Relaxed structures from a DFT study of these cases:
- a Si dangling bond (backed by two N and one O) with P in place of the Si near the interface of Si4O5N2 on Si(001)
- a Si dangling bond (backed by two N and one O) near the interface of Si4O5N2 on Si(001)

They can include metastable forms and reference structures, such as a clean host or a free molecule. Learned potentials proposed many of the starting structures, and made any amorphous part.

A periodic cell (H5N22O54PSi153, charge -2), relaxed in r2SCAN:
235
Lattice="11.5491 0 0 0 11.5491 0 -0.5436 -0.5228 28.8671" pbc="T T T"
O 10.901 7.294 0.159
O 0.403 11.346 0.259
O 3.297 11.325 0.301
Si 10.31 11.422 0.498
Si 9.288 3.839 0.567
O 5.14 6.024 0.581
Si 4.562 7.535 0.643
Si 4.938 11.258 0.629
Si 2.191 3.564 0.661
Si 5.187 3.285 0.831
Si 9.46 7.455 1.012
Si 2.267 7.588 1.018
Si 1.841 11.353 1.107
Si 9.555 1.786 1.802
O 5.566 8.084 1.8
Si 5.466 5.238 2.034
Si 1.784 5.525 2.023
Si 9.549 9.591 1.958
Si 5.482 1.457 2.129
Si 1.829 1.828 2.222
Si 9.369 5.514 2.222
Si 5.537 9.667 2.278
Si 1.814 9.429 2.374
Si 7.581 1.726 3.248
Si 11.348 1.857 3.403
Si 7.382 5.608 3.413
Si 11.392 5.564 3.423
Si 7.616 9.655 3.386
Si 3.643 5.562 3.501
Si 11.336 9.458 3.513
Si 3.691 1.729 3.62
Si 3.69 9.566 3.729
Si 7.481 3.652 4.734
Si 7.499 7.612 4.71
Si 7.585 -0.06 4.814
Si 11.347 7.502 4.818
Si 11.362 11.449 4.787
Si 3.689 3.688 4.912
Si 11.367 3.705 4.853
Si 3.691 7.517 4.876
Si 3.644 11.449 5.044
Si 9.404 7.535 6.146
Si 9.475 -0.105 6.196
Si 1.735 3.689 6.233
Si 5.634 3.683 6.218
Si 9.404 3.704 6.159
Si 1.729 7.54 6.19
Si 5.636 7.562 6.185
Si 5.658 11.431 6.22
Si 1.671 11.433 6.253
Si 5.636 5.632 7.549
Si 9.419 5.63 7.538
Si 1.709 9.477 7.539
Si 5.614 9.489 7.55
Si 9.441 9.483 7.51
Si 1.722 1.786 7.606
Si 5.62 1.774 7.59
Si 9.451 1.799 7.567
Si 1.737 5.631 7.574
Si 3.675 1.759 8.921
Si 7.532 1.767 8.941
Si 3.69 5.642 8.919
Si 7.528 5.637 8.944
Si 11.352 5.635 8.929
Si 3.649 9.5 8.88
Si 7.536 9.499 8.911
Si 11.355 9.493 8.909
Si 11.362 1.786 8.958
Si 3.656 -0.159 10.291
Si 7.518 -0.152 10.324
Si -0.178 -0.15 10.32
Si -0.168 3.702 10.303
Si 3.682 3.685 10.263
Si 7.518 3.689 10.275
Si -0.175 7.592 10.277
Si 3.657 7.599 10.266
Si 7.529 7.589 10.281
Si 1.776 3.666 11.643
Si 5.594 3.696 11.628
Si 9.435 3.651 11.616
Si 9.46 7.617 11.626
Si 5.583 7.668 11.611
Si 1.761 -0.159 11.694
Si 5.561 -0.15 11.665
Si 9.451 -0.143 11.686
Si 1.747 7.569 11.656
Si 9.483 5.623 12.839
Si 5.539 5.704 12.851
Si 5.556 1.771 13.018
Si 1.766 5.601 12.97
Si 1.749 1.767 13.072
Si 9.437 1.771 13.062
Si 1.804 9.47 13.078
Si 5.611 9.534 13.113
Si 9.444 9.503 13.076
Si 7.517 5.779 14.047
Si -0.209 5.448 14.25
Si 3.707 5.695 14.334
Si 7.471 1.743 14.39
Si -0.151 9.428 14.399
Si -0.189 1.722 14.451
Si 3.679 1.829 14.453
Si 3.71 9.465 14.54
Si 7.552 9.636 14.52
Si 7.319 3.873 15.305
Si -0.115 7.372 15.525
Si 7.533 7.558 15.587
Si -0.198 -0.23 15.812
Si 3.732 -0.091 15.823
Si -0.263 3.631 15.842
Si 3.619 3.825 15.767
Si 3.752 7.491 15.912
Si 7.614 -0.008 16.055
Si 9.067 3.876 16.754
Si 5.627 4.463 16.833
Si 9.493 7.1 16.758
Si 1.689 6.886 16.929
Si 1.737 0.183 17.026
Si 5.827 6.804 16.984
H 1.71 1.68 17.074
Si 1.701 4.391 17.065
Si 5.577 -0.043 17.311
N 9.272 5.449 17.42
Si 9.667 -0.026 17.47
O 8.309 2.779 17.803
O 1.357 7.851 18.236
O 5.362 10.114 18.232
N 5.649 1.342 18.442
O 6.038 3.952 18.383
N 9.796 7.661 18.399
O 10.237 1.125 18.54
O 6.468 6.972 18.53
O 9.444 10.263 18.481
Si 6.904 2.598 18.614
O 1.974 3.723 18.561
Si 9.678 6.047 18.941
Si 1.834 -0.052 19.357
Si 9.377 8.941 19.404
O 11.091 5.446 19.477
N 3.549 -0.1 19.63
O 3.401 8.671 19.58
Si 4.415 9.943 19.562
Si 1.79 8.377 19.689
Si 4.535 1.322 19.795
Si 10.863 1.327 20.036
N 1.04 1.491 19.962
Si 1.914 3.044 20.031
P 7.028 7.076 20.031
N 7.784 8.644 20.002
O 7.414 2.297 20.116
N 8.472 6.009 20.138
N 1.17 9.993 20.061
N 3.476 2.527 20.58
O 1.335 7.104 20.686
O 7.551 -0.324 20.819
Si 0.422 5.703 20.82
O 10.344 9.034 20.765
O 5.394 9.708 20.83
O 10.594 0.004 20.921
O 10.148 2.507 20.898
O 1.308 4.298 20.98
Si 6.998 9.724 21.072
Si 7.045 1.169 21.238
Si -0.122 10.197 21.18
N 5.364 1.159 21.352
Si 8.998 5.655 21.731
N 10.732 5.87 22.04
H 2.897 0.519 22.094
Si 3.873 1.612 22.076
O 8.607 4.155 22.195
Si 9.243 2.675 22.255
O 7.997 1.642 22.459
O 8.08 6.665 22.598
O 7.308 9.253 22.603
O 0.521 10.369 22.673
Si 7.2 7.801 23.318
O 5.612 7.424 23.363
O 3.935 2.053 23.647
O 10.159 2.468 23.563
H 1.245 4.737 23.734
Si 10.943 6.162 23.726
O 10.782 7.749 24.073
Si 0.991 10.896 24.16
H 7.056 4.389 24.333
N 0.849 5.468 24.31
O 3.207 8.094 24.333
O 2.498 -0.059 24.368
O 9.635 5.532 24.471
O 0.038 0.566 24.614
Si 4.688 7.517 24.689
Si 3.568 1.047 24.917
Si 10.473 1.682 24.939
N 7.81 7.751 24.921
N 0.861 9.492 25.125
N 7.093 4.957 25.168
Si 8.367 6.092 25.321
Si 10.888 8.762 25.343
O 4.901 0.274 25.415
O 4.585 6.033 25.375
O 9.773 9.924 25.421
Si 2.18 8.51 25.542
O 9.195 0.93 25.592
N 5.358 8.631 25.814
O 10.997 2.793 25.974
Si 1.337 5.554 25.968
Si 7.04 8.838 26.034
N 7.258 10.561 26.016
O 3.015 1.961 26.129
Si 5.719 5.149 26.171
O 1.795 7.085 26.213
Si 8.886 11.024 26.242
O 2.467 4.477 26.388
O 2.944 9.397 26.642
Si 5.917 -0.075 26.654
O 10.866 7.922 26.718
N 5.085 3.677 26.788
N 8.854 6.167 26.943
Si 3.392 3.294 27.02
N -0.011 5.263 27.002
Si 4.436 9.111 27.172
O 6.478 1.307 27.286
Si -0.403 3.622 27.352
O 6.284 6.045 27.411
Si 10.444 6.517 27.427
O 7.435 8.391 27.549
O 9.221 11.017 27.827
Si 6.067 2.757 27.933
N 5.088 10.543 27.875
Si 7.614 6.806 27.957
O 0.727 2.848 28.19
O 4.345 7.88 28.194
O 9.875 3.593 28.308
O 7.428 3.452 28.455
H 1.201 7.313 28.53
N 3.184 2.99 28.725

A periodic cell (H5N22O54PSi153, charge -1, net moment 1 μB), relaxed in r2SCAN:
235
Lattice="11.5491 0 0 0 11.5491 0 -0.5436 -0.5228 28.8671" pbc="T T T"
O 10.899 7.295 0.16
O 3.295 11.328 0.312
O 0.394 11.352 0.279
Si 10.3 11.423 0.496
Si 9.288 3.843 0.567
O 5.139 6.027 0.586
Si 4.562 7.538 0.647
Si 4.937 11.258 0.626
Si 2.187 3.564 0.657
Si 5.186 3.286 0.828
Si 9.456 7.454 1.007
Si 2.265 7.59 1.016
Si 1.838 11.355 1.113
Si 9.554 1.79 1.806
O 5.557 8.081 1.817
Si 5.464 5.239 2.034
Si 1.784 5.528 2.023
Si 9.546 9.588 1.958
Si 5.48 1.459 2.131
Si 1.829 1.83 2.227
Si 9.369 5.518 2.224
Si 5.532 9.668 2.281
Si 1.811 9.429 2.375
Si 7.579 1.726 3.256
Si 11.346 1.861 3.407
Si 7.381 5.608 3.414
Si 11.393 5.564 3.425
Si 7.612 9.656 3.387
Si 3.642 5.564 3.503
Si 11.332 9.459 3.512
Si 3.69 1.729 3.625
Si 3.685 9.569 3.733
Si 7.486 3.653 4.734
Si 7.495 7.613 4.707
Si 7.581 -0.061 4.817
Si 11.347 7.503 4.814
Si 11.359 11.451 4.785
Si 3.692 3.689 4.913
Si 11.369 3.707 4.856
Si 3.691 7.518 4.874
Si 3.64 11.451 5.048
Si 9.403 7.537 6.141
Si 9.474 -0.102 6.195
Si 1.738 3.689 6.234
Si 5.636 3.68 6.216
Si 9.407 3.705 6.162
Si 1.729 7.54 6.188
Si 5.635 7.562 6.184
Si 5.655 11.432 6.22
Si 1.666 -0.112 6.253
Si 9.418 5.633 7.54
Si 1.707 9.479 7.537
Si 9.441 9.484 7.511
Si 1.721 1.787 7.609
Si 5.621 1.773 7.592
Si 9.452 1.8 7.571
Si 1.739 5.633 7.575
Si 5.641 5.632 7.55
Si 5.614 9.488 7.551
Si 3.676 1.76 8.921
Si 7.533 1.767 8.943
Si 3.692 5.642 8.917
Si 7.529 5.638 8.947
Si 11.352 5.637 8.928
Si 3.647 9.502 8.876
Si 7.536 9.498 8.911
Si 11.355 9.493 8.908
Si 11.364 1.787 8.96
Si -0.175 -0.151 10.319
Si 3.657 -0.159 10.288
Si 7.521 -0.152 10.323
Si -0.169 3.704 10.301
Si 3.683 3.685 10.262
Si 7.519 3.69 10.277
Si -0.174 7.593 10.276
Si 3.658 7.601 10.261
Si 7.53 7.59 10.281
Si 1.777 3.668 11.643
Si 5.595 3.696 11.629
Si 9.437 3.651 11.617
Si 9.462 7.615 11.628
Si 5.583 7.669 11.611
Si 1.764 -0.16 11.694
Si 5.562 -0.15 11.665
Si 9.454 -0.144 11.685
Si 1.749 7.569 11.658
Si 9.484 5.622 12.841
Si 5.539 5.705 12.851
Si 5.559 1.77 13.018
Si 1.768 5.6 12.972
Si 1.749 1.767 13.07
Si 9.44 1.771 13.061
Si 1.808 9.47 13.082
Si 5.613 9.534 13.113
Si 9.448 9.503 13.075
Si 7.518 5.781 14.045
Si -0.208 5.445 14.249
Si 3.709 5.693 14.332
Si -0.187 1.72 14.448
Si 7.474 1.741 14.387
Si 3.679 1.828 14.45
Si -0.15 9.428 14.399
Si 3.715 9.465 14.54
Si 7.555 9.638 14.516
Si 7.324 3.873 15.3
Si -0.112 7.37 15.523
Si 7.538 7.56 15.584
Si -0.192 -0.231 15.812
Si 3.732 -0.091 15.823
Si -0.262 3.627 15.842
Si 3.62 3.824 15.765
Si 3.757 7.489 15.911
Si 7.615 -0.006 16.055
Si 9.068 3.874 16.755
Si 5.63 4.46 16.83
Si 9.496 7.096 16.76
Si 1.692 6.887 16.931
Si 1.74 0.18 17.028
Si 5.832 6.806 16.984
H 1.718 1.678 17.06
Si 1.703 4.384 17.069
Si 5.577 -0.042 17.314
N 9.274 5.447 17.417
Si 9.67 -0.028 17.472
O 8.307 2.773 17.792
O 1.358 7.85 18.234
O 5.359 10.111 18.224
N 5.647 1.343 18.438
O 6.042 3.952 18.376
N 9.797 7.659 18.396
O 10.24 1.124 18.534
O 6.47 6.97 18.524
O 9.442 10.257 18.472
Si 6.905 2.596 18.613
O 1.977 3.717 18.559
Si 9.679 6.045 18.942
Si 1.835 -0.053 19.361
Si 9.378 8.938 19.404
O 11.094 5.444 19.474
N 3.551 -0.102 19.624
O 3.402 8.668 19.572
Si 4.415 9.941 19.559
Si 1.791 8.375 19.691
Si 4.535 1.322 19.796
Si 10.863 1.326 20.035
N 1.04 1.488 19.959
Si 1.915 3.041 20.034
P 7.029 7.075 20.03
N 7.784 8.641 19.998
O 7.417 2.294 20.111
N 8.471 6.007 20.135
N 1.171 9.991 20.06
N 3.477 2.525 20.58
O 1.335 7.103 20.683
O 7.552 -0.325 20.812
Si 0.422 5.702 20.82
O 10.345 9.033 20.761
O 5.395 9.706 20.824
O 10.593 0 20.914
O 10.148 2.506 20.894
O 1.307 4.297 20.977
Si 6.999 9.724 21.07
Si 7.048 1.166 21.237
Si -0.122 10.195 21.18
N 5.366 1.158 21.35
Si 8.997 5.654 21.732
N 10.731 5.87 22.038
H 2.902 0.515 22.092
Si 3.876 1.61 22.078
O 8.607 4.153 22.192
Si 9.245 2.674 22.254
O 8.001 1.639 22.456
O 8.077 6.665 22.595
O 7.309 9.252 22.6
O 0.52 10.37 22.672
Si 7.199 7.802 23.318
O 5.611 7.427 23.363
O 3.937 2.052 23.648
O 10.162 2.469 23.561
H 1.25 4.742 23.734
Si 10.942 6.163 23.725
O 10.779 7.749 24.073
Si 0.99 10.897 24.16
H 7.053 4.389 24.334
N 0.848 5.469 24.311
O 3.205 8.096 24.336
O 2.497 -0.059 24.369
O 9.633 5.532 24.469
O 0.037 0.565 24.615
Si 4.686 7.518 24.688
Si 3.566 1.046 24.917
Si 10.472 1.683 24.937
N 7.809 7.751 24.921
N 0.859 9.493 25.126
N 7.092 4.956 25.169
Si 8.366 6.091 25.319
Si 10.887 8.762 25.343
O 4.899 0.275 25.419
O 4.583 6.034 25.376
O 9.771 9.924 25.424
Si 2.178 8.511 25.545
O 9.193 0.932 25.592
N 5.358 8.63 25.817
O 10.994 2.793 25.976
Si 1.335 5.556 25.967
Si 7.039 8.839 26.033
N 7.257 10.561 26.018
O 3.014 1.961 26.131
Si 5.717 5.151 26.169
O 1.794 7.086 26.218
Si 8.885 11.027 26.239
O 2.465 4.478 26.393
O 2.942 9.395 26.649
Si 5.917 -0.074 26.654
O 10.864 7.923 26.72
N 5.083 3.678 26.791
N 8.853 6.166 26.943
Si 3.39 3.294 27.017
N -0.012 5.264 27.005
Si 4.435 9.111 27.172
O 6.478 1.307 27.293
Si -0.406 3.623 27.349
O 6.28 6.044 27.415
Si 10.442 6.518 27.425
O 7.435 8.391 27.551
O 9.218 11.021 27.828
Si 6.066 2.759 27.929
N 5.087 10.545 27.878
Si 7.611 6.806 27.952
O 0.718 2.844 28.195
O 4.351 7.888 28.206
O 9.875 3.598 28.313
O 7.423 3.453 28.467
H 1.198 7.313 28.529
N 3.181 2.991 28.727

A periodic cell (H5N22O54PSi153), relaxed in r2SCAN:
235
Lattice="11.5491 0 0 0 11.5491 0 -0.5436 -0.5228 28.8671" pbc="T T T"
O 10.904 7.29 0.162
O 3.3 11.325 0.325
O 0.392 11.351 0.298
Si 10.297 11.419 0.496
Si 9.292 3.842 0.567
O 5.143 6.024 0.592
Si 4.943 11.252 0.625
Si 2.189 3.558 0.654
Si 4.567 7.535 0.651
Si 5.189 3.282 0.825
Si 9.46 7.448 1.002
Si 2.267 7.588 1.015
Si 1.841 11.351 1.12
Si 9.558 1.789 1.81
O 5.552 8.072 1.835
Si 5.466 5.235 2.036
Si 1.788 5.525 2.022
Si 9.549 9.58 1.958
Si 5.483 1.456 2.134
Si 1.834 1.827 2.233
Si 9.373 5.516 2.226
Si 5.532 9.663 2.285
Si 1.814 9.423 2.378
Si 7.582 1.72 3.263
Si 11.349 1.859 3.411
Si 7.386 5.603 3.417
Si 11.398 5.559 3.427
Si 7.614 9.652 3.389
Si 3.645 5.56 3.506
Si 11.335 9.455 3.513
Si 3.695 1.723 3.63
Si 3.686 9.566 3.738
Si 7.495 3.649 4.735
Si 7.497 7.609 4.705
Si 7.582 -0.066 4.819
Si 11.353 7.499 4.812
Si 11.361 11.448 4.783
Si 3.698 3.686 4.915
Si 11.376 3.703 4.859
Si 3.697 7.513 4.873
Si 3.64 11.447 5.051
Si 9.406 7.533 6.138
Si 9.477 -0.105 6.196
Si 1.745 3.684 6.236
Si 5.643 3.672 6.216
Si 9.414 3.701 6.165
Si 1.734 7.535 6.187
Si 5.639 7.557 6.185
Si 5.657 11.427 6.222
Si 1.666 -0.113 6.254
Si 9.42 5.63 7.543
Si 1.709 9.476 7.537
Si 9.446 9.48 7.513
Si 1.725 1.782 7.613
Si 5.627 1.768 7.595
Si 9.457 1.794 7.575
Si 1.745 5.63 7.578
Si 5.649 5.627 7.553
Si 5.618 9.483 7.553
Si 3.681 1.756 8.922
Si 7.538 1.762 8.946
Si 3.699 5.636 8.916
Si 11.357 5.634 8.928
Si 3.65 9.499 8.872
Si 7.54 9.492 8.912
Si 11.36 9.488 8.909
Si 11.37 1.783 8.964
Si 7.534 5.632 8.951
Si -0.168 -0.158 10.318
Si 3.663 -0.164 10.286
Si 7.527 -0.157 10.323
Si -0.167 3.701 10.3
Si 3.689 3.68 10.261
Si 7.525 3.685 10.279
Si -0.168 7.588 10.277
Si 3.664 7.599 10.255
Si 7.535 7.585 10.282
Si 9.442 3.647 11.62
Si 1.781 3.665 11.644
Si 5.6 3.691 11.632
Si 9.467 7.609 11.631
Si 5.587 7.665 11.612
Si 1.772 -0.166 11.696
Si 5.568 -0.155 11.665
Si 9.461 -0.15 11.686
Si 1.755 7.563 11.66
Si 9.489 5.616 12.845
Si 5.543 5.701 12.851
Si 5.566 1.765 13.02
Si 1.773 5.594 12.975
Si 1.753 1.762 13.069
Si 9.447 1.766 13.061
Si 1.815 9.464 13.087
Si 5.619 9.528 13.114
Si 9.456 9.498 13.075
Si 7.523 5.777 14.043
Si -0.202 5.437 14.249
Si 3.715 5.686 14.331
Si -0.18 1.713 14.448
Si 7.482 1.734 14.386
Si 3.682 1.821 14.448
Si -0.145 9.421 14.4
Si 3.724 9.459 14.542
Si 7.562 9.634 14.512
Si 7.332 3.867 15.296
Si -0.106 7.363 15.523
Si 7.546 7.557 15.582
Si -0.183 -0.238 15.813
Si 3.737 -0.097 15.824
Si -0.258 3.618 15.843
Si 3.626 3.818 15.764
Si 3.766 7.482 15.912
Si 7.62 -0.008 16.058
Si 9.072 3.868 16.756
Si 5.637 4.453 16.828
Si 9.502 7.089 16.764
Si 1.698 6.882 16.935
Si 1.747 0.173 17.031
H 1.729 1.671 17.047
Si 5.84 6.804 16.986
Si 1.71 4.374 17.074
Si 5.581 -0.046 17.317
N 9.281 5.44 17.416
Si 9.677 -0.035 17.475
O 8.309 2.763 17.783
O 1.364 7.843 18.233
O 5.362 10.103 18.217
N 5.651 1.34 18.434
O 6.05 3.947 18.371
N 9.801 7.652 18.394
O 10.248 1.119 18.529
O 6.477 6.965 18.52
O 9.443 10.246 18.466
Si 6.91 2.588 18.613
O 1.985 3.707 18.558
Si 9.685 6.038 18.945
Si 1.841 -0.059 19.367
Si 9.382 8.932 19.405
O 11.101 5.44 19.471
N 3.558 -0.108 19.619
O 3.407 8.661 19.564
Si 4.42 9.934 19.557
Si 1.798 8.369 19.693
Si 4.54 1.316 19.798
Si 10.868 1.32 20.035
N 1.046 1.481 19.956
Si 1.921 3.034 20.037
P 7.035 7.069 20.032
N 7.788 8.634 19.997
O 7.425 2.286 20.107
N 8.476 6.001 20.134
N 1.177 9.985 20.06
N 3.483 2.518 20.58
O 1.341 7.096 20.681
O 7.558 -0.332 20.807
Si 0.427 5.695 20.822
O 10.351 9.025 20.758
O 5.401 9.699 20.82
O 10.596 -0.008 20.907
O 10.154 2.5 20.892
O 1.311 4.29 20.974
Si 7.004 9.718 21.071
Si 7.056 1.159 21.236
Si -0.117 10.189 21.182
N 5.374 1.153 21.348
Si 9.001 5.648 21.734
N 10.736 5.866 22.037
H 2.912 0.508 22.092
Si 3.884 1.604 22.08
O 8.612 4.146 22.189
Si 9.252 2.668 22.254
O 8.009 1.631 22.454
O 8.079 6.659 22.594
O 7.315 9.247 22.599
O 0.523 10.366 22.673
Si 7.204 7.797 23.318
O 5.615 7.424 23.364
O 3.945 2.045 23.65
O 10.169 2.464 23.561
H 1.239 4.72 23.743
Si 10.947 6.158 23.726
O 10.786 7.743 24.076
Si 0.994 10.892 24.162
H 7.054 4.385 24.335
N 0.852 5.462 24.312
O 3.21 8.095 24.339
O 2.502 -0.065 24.37
O 9.637 5.527 24.468
O 0.041 0.56 24.618
Si 4.69 7.514 24.689
Si 3.571 1.04 24.918
Si 10.476 1.677 24.937
N 7.814 7.746 24.922
N 0.864 9.489 25.129
N 7.096 4.95 25.172
Si 8.37 6.085 25.319
Si 10.892 8.757 25.345
O 4.903 0.27 25.423
O 4.585 6.03 25.378
O 9.775 9.918 25.428
Si 2.182 8.507 25.547
O 9.197 0.929 25.593
N 5.363 8.624 25.82
O 10.995 2.788 25.978
Si 1.339 5.551 25.967
Si 7.045 8.833 26.034
N 7.261 10.556 26.022
O 3.019 1.954 26.134
Si 5.72 5.147 26.169
O 1.797 7.081 26.219
Si 8.889 11.023 26.237
O 2.467 4.472 26.398
Si 5.923 -0.078 26.655
O 10.868 7.919 26.723
O 2.945 9.385 26.658
N 5.086 3.674 26.794
N 8.857 6.158 26.945
Si 3.393 3.289 27.015
N -0.006 5.258 27.009
Si 4.441 9.106 27.173
O 6.482 1.301 27.3
Si -0.403 3.619 27.349
O 6.281 6.036 27.419
Si 10.446 6.513 27.425
O 7.44 8.385 27.553
O 9.221 11.02 27.83
Si 6.071 2.755 27.927
Si 7.614 6.799 27.948
N 5.091 10.542 27.882
O 0.714 2.834 28.201
O 4.364 7.891 28.22
O 9.88 3.596 28.319
O 7.423 3.449 28.479
H 1.201 7.31 28.529
N 3.183 2.986 28.731

A periodic cell (H5N22O54PSi153), relaxed in HSE06:
235
Lattice="11.5491 0 0 0 11.5491 0 -0.5436 -0.5228 28.8671" pbc="T T T"
O 10.906 7.277 0.156
O 3.296 11.318 0.343
O 0.387 11.351 0.322
Si 10.295 11.416 0.515
Si 9.294 3.829 0.569
O 5.144 6.029 0.611
Si 4.936 11.247 0.63
Si 2.19 3.563 0.662
Si 4.569 7.538 0.674
Si 5.174 3.288 0.828
Si 9.467 7.443 0.995
Si 2.27 7.582 1.04
Si 1.839 11.35 1.135
Si 9.563 1.786 1.827
O 5.551 8.074 1.856
Si 5.462 5.236 2.049
Si 1.796 5.521 2.044
Si 9.554 9.572 1.968
Si 5.478 1.459 2.135
Si 1.84 1.829 2.24
Si 9.378 5.511 2.224
Si 5.531 9.664 2.297
Si 1.814 9.422 2.393
Si 7.58 1.718 3.266
Si 11.355 1.859 3.421
Si 7.391 5.598 3.421
Si 11.399 5.555 3.434
Si 7.618 9.649 3.395
Si 3.648 5.561 3.522
Si 11.335 9.453 3.525
Si 3.698 1.723 3.638
Si 3.687 9.567 3.749
Si 7.498 3.645 4.739
Si 7.5 7.606 4.707
Si 7.585 -0.068 4.822
Si 11.354 7.495 4.819
Si 11.363 11.448 4.789
Si 3.702 3.684 4.924
Si 11.378 3.702 4.868
Si 3.699 7.514 4.883
Si 3.643 11.449 5.06
Si 9.407 7.531 6.142
Si 9.479 -0.105 6.198
Si 1.748 3.683 6.241
Si 5.648 3.67 6.222
Si 9.415 3.698 6.169
Si 1.735 7.533 6.192
Si 5.644 7.555 6.189
Si 5.662 11.425 6.225
Si 1.667 -0.114 6.259
Si 9.422 5.628 7.545
Si 1.711 9.475 7.538
Si 9.449 9.479 7.513
Si 1.727 1.781 7.616
Si 5.632 1.765 7.597
Si 9.459 1.793 7.578
Si 1.748 5.628 7.582
Si 5.653 5.626 7.555
Si 5.623 9.482 7.555
Si 3.684 1.754 8.921
Si 7.542 1.76 8.948
Si 3.703 5.635 8.916
Si 11.358 5.633 8.929
Si 3.653 9.498 8.871
Si 7.544 9.492 8.912
Si 11.362 9.488 8.908
Si 11.371 1.782 8.965
Si 7.537 5.632 8.952
Si -0.165 -0.159 10.318
Si 3.666 -0.166 10.284
Si 7.531 -0.159 10.323
Si -0.164 3.701 10.299
Si 3.692 3.679 10.258
Si 7.529 3.684 10.276
Si -0.166 7.589 10.274
Si 3.667 7.599 10.253
Si 7.538 7.585 10.281
Si 9.445 3.648 11.616
Si 1.785 3.666 11.638
Si 5.604 3.688 11.626
Si 9.47 7.611 11.627
Si 5.589 7.666 11.607
Si 1.775 -0.167 11.693
Si 5.571 -0.157 11.662
Si 9.464 -0.15 11.684
Si 1.757 7.564 11.655
Si 9.494 5.617 12.838
Si 5.547 5.699 12.84
Si 5.57 1.764 13.014
Si 1.778 5.595 12.967
Si 1.757 1.764 13.062
Si 9.45 1.767 13.055
Si 1.817 9.463 13.084
Si 5.622 9.527 13.11
Si 9.458 9.498 13.073
Si 7.524 5.779 14.03
Si -0.197 5.44 14.24
Si 3.721 5.685 14.319
Si -0.177 1.717 14.44
Si 7.485 1.734 14.378
Si 3.686 1.821 14.439
Si -0.142 9.422 14.395
Si 3.728 9.455 14.535
Si 7.564 9.634 14.508
Si 7.337 3.87 15.283
Si -0.098 7.361 15.517
Si 7.554 7.552 15.57
Si 3.632 3.819 15.75
Si -0.182 -0.231 15.802
Si 3.736 -0.097 15.811
Si -0.255 3.625 15.831
Si 3.78 7.474 15.899
Si 7.619 -0.006 16.05
Si 9.073 3.872 16.746
Si 5.643 4.454 16.812
Si 9.508 7.081 16.752
Si 1.712 6.876 16.919
Si 1.748 0.189 17.015
H 1.731 1.688 17.011
Si 5.854 6.801 16.982
Si 1.716 4.373 17.058
Si 5.574 -0.04 17.308
N 9.287 5.44 17.413
Si 9.678 -0.031 17.466
O 8.303 2.76 17.758
O 1.392 7.832 18.22
O 5.356 10.113 18.205
O 6.048 3.94 18.35
N 5.644 1.345 18.419
N 9.797 7.656 18.377
O 9.443 10.245 18.443
O 10.246 1.114 18.526
O 1.985 3.71 18.543
O 6.486 6.966 18.515
Si 6.907 2.585 18.594
Si 9.682 6.048 18.94
Si 1.844 -0.052 19.351
Si 9.386 8.937 19.388
O 11.094 5.453 19.473
Si 4.422 9.944 19.547
N 3.558 -0.1 19.605
O 3.415 8.67 19.56
Si 1.809 8.37 19.678
Si 4.538 1.324 19.784
N 1.048 1.487 19.939
Si 10.874 1.315 20.028
Si 1.92 3.041 20.023
P 7.047 7.082 20.023
N 7.795 8.641 19.987
N 1.187 9.987 20.038
O 7.426 2.276 20.083
N 8.477 6.022 20.131
N 3.479 2.52 20.569
O 1.345 7.103 20.669
O 10.364 9.03 20.731
O 7.557 -0.33 20.82
Si 0.428 5.707 20.814
O 5.406 9.708 20.803
O 10.616 -0.014 20.897
O 10.159 2.481 20.9
O 1.311 4.3 20.955
Si 7.005 9.718 21.064
Si 7.052 1.165 21.222
Si -0.101 10.184 21.165
N 5.372 1.164 21.327
Si 9.005 5.658 21.729
N 10.739 5.883 22.033
H 2.917 0.503 22.078
Si 3.883 1.603 22.066
O 8.633 4.15 22.169
Si 9.251 2.666 22.252
O 7.993 1.649 22.44
O 8.067 6.652 22.591
O 7.304 9.234 22.588
O 0.537 10.353 22.657
Si 7.191 7.79 23.312
O 5.605 7.423 23.367
O 3.951 2.034 23.637
O 10.144 2.451 23.572
H 1.258 4.754 23.722
Si 10.942 6.164 23.724
O 10.778 7.744 24.087
Si 0.994 10.883 24.148
H 7.056 4.377 24.345
N 0.841 5.46 24.311
O 3.21 8.082 24.348
O 2.492 -0.055 24.36
O 9.629 5.533 24.455
O 0.026 0.541 24.595
Si 4.69 7.508 24.697
Si 3.572 1.038 24.908
Si 10.472 1.659 24.939
N 7.799 7.744 24.917
N 0.867 9.482 25.122
N 7.098 4.949 25.175
Si 8.367 6.09 25.31
O 4.893 0.257 25.422
O 4.597 6.027 25.386
Si 10.896 8.753 25.356
O 9.772 9.902 25.463
O 9.202 0.91 25.61
Si 2.18 8.493 25.55
N 5.356 8.619 25.83
O 11.006 2.758 25.984
Si 1.332 5.541 25.963
Si 7.038 8.83 26.036
N 7.256 10.552 26.036
O 3.034 1.959 26.123
Si 5.729 5.146 26.176
O 1.793 7.068 26.218
Si 8.886 11.011 26.262
O 2.462 4.466 26.39
Si 5.909 -0.086 26.657
O 10.888 7.908 26.727
O 2.939 9.364 26.666
N 5.088 3.677 26.803
N 8.862 6.167 26.932
Si 3.394 3.291 27.011
N -0.014 5.243 27
Si 4.434 9.097 27.184
O 6.454 1.296 27.303
Si -0.411 3.604 27.347
O 6.294 6.027 27.427
Si 10.451 6.505 27.42
O 7.439 8.38 27.55
Si 6.059 2.749 27.935
Si 7.624 6.799 27.941
N 5.079 10.536 27.887
O 9.212 11.015 27.854
O 0.698 2.842 28.226
O 4.361 7.896 28.245
O 9.859 3.579 28.299
O 7.412 3.419 28.506
H 1.207 7.287 28.55
N 3.175 2.992 28.726
